Relaxed structures: R-3m PdCoO2(0001) on P63/mmc Re(0001)

1 cell of PdCoO2(0001) on 1 of Re(0001), with [11-20] along [11-20]; the film is strained by −2.3% and −2.3% in the plane and +1.1% along its normal. The learned potential PET-MAD placed the film on the substrate, for up to three pairs of terminations. DFT then relaxed up to 6 Å on each side of the interface, with the rest of the substrate held and the rest of the film rigid, and the same atoms of each slab alone.

The interface (2 Co, 4 O, 2 Pd and 6 Re atoms), relaxed in r2SCAN+rVV10:
14
Lattice="2.751 0 0 -1.3755 2.3824 0 0 0 38.4" pbc="T T F"
Re 0 1.589 7.656
Re 1.375 0.795 9.774
Re 0 1.588 12.036
Re 1.383 0.789 14.193
Re -0.012 1.594 16.501
Re 1.369 0.797 18.624
Pd -0.013 1.595 20.81
O -0.002 1.587 22.908
Co 1.374 0.793 23.9
O 1.374 2.381 24.887
Pd 2.748 0.001 26.889
O -0.003 0.006 28.851
Co -0.004 1.595 29.867
O 1.372 0.801 30.762

The strained slab of R-3m PdCoO2(0001) alone (2 Co, 4 O and 2 Pd atoms), relaxed in r2SCAN+rVV10:
8
Lattice="2.751 0 0 -1.3755 2.3824 0 0 0 23.04" pbc="T T F"
Pd 0.003 1.597 6.551
O -0.006 1.588 8.622
Co 1.369 0.794 9.607
O 1.37 2.382 10.597
Pd 1.368 2.382 12.598
O 2.743 0.004 14.561
Co -0.008 1.593 15.576
O 1.368 0.799 16.471
